Relaxed structures from a DFT study of Si substituting for Al at the Σ3 (111)[1-10] symmetric tilt grain boundary in CsCl-type NiAl

They can include metastable forms and reference structures, such as a clean host or a free molecule. Learned potentials proposed many of the starting structures, and made any amorphous part.

A bicrystal and its third vector (Al63Ni64Si), relaxed in r2SCAN:
128
Lattice="8.0999 0 0 4.05 7.0148 0 0 0 27.1201" pbc="T T T"
Al 1.015 0.587 0
Al 5.066 0.586 0
Al 3.04 4.094 0
Al 7.09 4.094 0.001
Ni 5.065 2.925 1.181
Ni 9.115 2.925 1.181
Ni 7.09 6.431 1.181
Ni 11.14 6.432 1.182
Al 3.04 1.756 1.755
Al 7.09 1.756 1.759
Al 5.065 5.263 1.759
Al 9.115 5.263 1.759
Ni 1.016 0.587 2.578
Ni 5.065 0.587 2.578
Ni 3.04 4.093 2.578
Ni 7.09 4.094 2.581
Al 5.069 2.927 3.525
Al 9.116 2.927 3.525
Al 7.093 6.432 3.525
Al 11.143 6.434 3.524
Ni 3.044 1.758 4.281
Ni 7.094 1.758 4.292
Ni 5.069 5.265 4.292
Ni 9.119 5.265 4.292
Al 1.02 0.59 5.109
Al 5.068 0.59 5.109
Al 3.044 4.095 5.109
Al 7.094 4.096 5.116
Ni 5.07 2.928 5.979
Ni 9.121 2.928 5.979
Ni 7.095 6.436 5.979
Ni 11.145 6.435 5.975
Al 3.045 1.759 6.779
Al 7.095 1.76 6.781
Al 5.071 5.265 6.781
Al 9.119 5.265 6.781
Ni 1.019 0.589 7.576
Ni 5.07 0.589 7.576
Ni 3.044 4.097 7.576
Ni 7.095 4.097 7.598
Al 5.069 2.927 8.449
Al 9.122 2.927 8.449
Al 7.095 6.437 8.449
Al 11.145 6.435 8.448
Ni 3.045 1.759 9.301
Ni 7.096 1.765 9.272
Ni 5.076 5.263 9.272
Ni 9.115 5.263 9.272
Al 1.003 0.58 10.022
Al 5.09 0.58 10.021
Al 3.047 4.119 10.022
Al 7.097 4.098 10.048
Ni 5.042 2.912 10.991
Ni 9.156 2.912 10.991
Ni 11.149 6.437 11.008
Ni 7.099 6.474 10.991
Si 3.049 1.761 11.684
Al 7.099 1.754 11.815
Al 5.068 5.272 11.815
Al 9.13 5.272 11.814
Ni 1.117 0.646 12.362
Ni 4.983 0.645 12.362
Ni 3.049 3.994 12.362
Ni 7.099 4.099 12.382
Al 5.072 2.929 13.573
Al 9.126 2.929 13.573
Al 7.099 6.44 13.573
Al 11.149 6.437 13.556
Ni 1.01 0.584 14.737
Ni 5.088 0.584 14.738
Ni 3.05 4.115 14.738
Ni 7.1 4.099 14.746
Al 3.049 1.761 15.307
Al 7.099 1.764 15.324
Al 5.077 5.267 15.324
Al 9.121 5.267 15.324
Ni 5.071 2.928 16.14
Ni 9.127 2.928 16.141
Ni 7.099 6.441 16.14
Ni 11.149 6.437 16.139
Al 1.023 0.591 17.082
Al 5.071 0.591 17.082
Al 3.047 4.097 17.082
Al 7.097 4.098 17.086
Ni 3.046 1.759 17.84
Ni 7.096 1.756 17.851
Ni 5.068 5.268 17.851
Ni 9.124 5.268 17.852
Al 5.07 2.928 18.671
Al 9.121 2.928 18.671
Al 7.096 6.436 18.671
Al 11.146 6.435 18.674
Ni 1.02 0.589 19.535
Ni 5.069 0.589 19.535
Ni 3.045 4.096 19.535
Ni 7.094 4.096 19.536
Al 3.045 1.758 20.337
Al 7.095 1.758 20.341
Al 5.07 5.266 20.341
Al 9.12 5.266 20.341
Ni 5.07 2.927 21.144
Ni 9.121 2.927 21.144
Ni 7.095 6.436 21.144
Ni 11.145 6.435 21.146
Al 1.019 0.589 22.008
Al 5.069 0.589 22.008
Al 3.044 4.097 22.008
Al 7.094 4.096 22.008
Ni 3.044 1.758 22.828
Ni 7.094 1.758 22.832
Ni 5.069 5.265 22.832
Ni 9.119 5.265 22.832
Al 5.067 2.926 23.596
Al 9.118 2.926 23.596
Al 7.093 6.434 23.596
Al 11.143 6.434 23.597
Ni 1.015 0.587 24.54
Ni 5.066 0.587 24.54
Ni 3.041 4.094 24.539
Ni 7.09 4.094 24.539
Al 3.04 1.756 25.361
Al 7.09 1.756 25.363
Al 5.065 5.263 25.363
Al 9.116 5.263 25.363
Ni 5.065 2.925 25.938
Ni 9.115 2.925 25.938
Ni 7.09 6.432 25.938
Ni 11.14 6.432 25.939

A bicrystal and its third vector (Al31Ni32Si), relaxed in r2SCAN:
64
Lattice="4.05 0 0.0002 0 7.0148 0.0027 0.0017 0.0104 27.122" pbc="T T T"
Al 1.014 0.588 -0.002
Al 3.039 4.097 -0.001
Ni 1.013 2.927 1.178
Ni 3.039 6.433 1.181
Al 3.039 1.758 1.754
Al 1.014 5.265 1.76
Ni 1.014 0.591 2.575
Ni 3.039 4.095 2.577
Al 1.015 2.929 3.524
Al 3.04 6.433 3.523
Ni 3.04 1.757 4.28
Ni 1.016 5.265 4.293
Al 1.016 0.591 5.104
Al 3.041 4.094 5.112
Ni 1.017 2.927 5.982
Ni 3.042 6.436 5.977
Al 3.042 1.759 6.778
Al 1.017 5.264 6.779
Ni 1.016 0.587 7.565
Ni 3.042 4.097 7.589
Al 1.017 2.925 8.449
Al 3.042 6.437 8.448
Ni 3.042 1.765 9.303
Ni 1.018 5.259 9.264
Al 1.018 0.568 10.006
Al 3.044 4.122 10.034
Ni 1.022 2.895 11
Ni 3.045 6.484 11.025
Si 3.047 1.753 11.69
Al 1.02 5.268 11.822
Ni 1.022 0.677 12.348
Ni 3.046 3.979 12.366
Al 1.02 2.928 13.586
Al 3.046 6.463 13.565
Ni 1.02 0.593 14.742
Ni 3.046 4.13 14.741
Al 3.045 1.779 15.322
Al 1.02 5.28 15.327
Ni 1.02 2.942 16.143
Ni 3.045 6.452 16.141
Al 1.019 0.607 17.086
Al 3.044 4.112 17.085
Ni 3.044 1.774 17.848
Ni 1.019 5.286 17.851
Al 1.019 2.946 18.674
Al 3.045 6.453 18.675
Ni 1.02 0.608 19.538
Ni 3.044 4.115 19.538
Al 3.044 1.776 20.341
Al 1.019 5.284 20.342
Ni 1.019 2.945 21.145
Ni 3.045 6.452 21.146
Al 1.019 0.607 22.009
Al 3.043 4.115 22.009
Ni 3.043 1.776 22.831
Ni 1.018 5.283 22.835
Al 1.018 2.946 23.596
Al 3.043 6.454 23.597
Ni 1.017 0.609 24.54
Ni 3.041 4.117 24.54
Al 3.042 1.777 25.364
Al 1.016 5.285 25.366
Ni 1.017 2.946 25.938
Ni 3.041 6.454 25.939

A bicrystal and its third vector (Al15Ni16Si), relaxed in r2SCAN:
32
Lattice="4.05 0 0.0001 2.025 3.5074 0.0001 0.0009 0.0006 27.1441" pbc="T T T"
Al 1.018 0.59 -0.002
Ni 5.068 2.928 1.18
Al 3.043 1.759 1.758
Ni 1.018 0.59 2.574
Al 5.068 2.929 3.526
Ni 3.043 1.76 4.284
Al 1.018 0.591 5.107
Ni 5.068 2.929 5.988
Al 3.043 1.76 6.772
Ni 1.018 0.591 7.579
Al 5.067 2.929 8.452
Ni 3.042 1.759 9.283
Al 1.017 0.59 10.014
Ni 5.068 2.929 11.069
Si 3.043 1.76 11.69
Ni 1.018 0.591 12.352
Al 5.068 2.929 13.598
Ni 1.019 0.591 14.761
Al 3.044 1.76 15.348
Ni 5.069 2.929 16.158
Al 1.019 0.591 17.106
Ni 3.044 1.76 17.868
Al 5.069 2.929 18.691
Ni 1.018 0.591 19.559
Al 3.044 1.76 20.36
Ni 5.069 2.929 21.165
Al 1.019 0.591 22.031
Ni 3.044 1.76 22.852
Al 5.069 2.93 23.618
Ni 1.019 0.591 24.564
Al 3.044 1.761 25.383
Ni 5.069 2.93 25.96
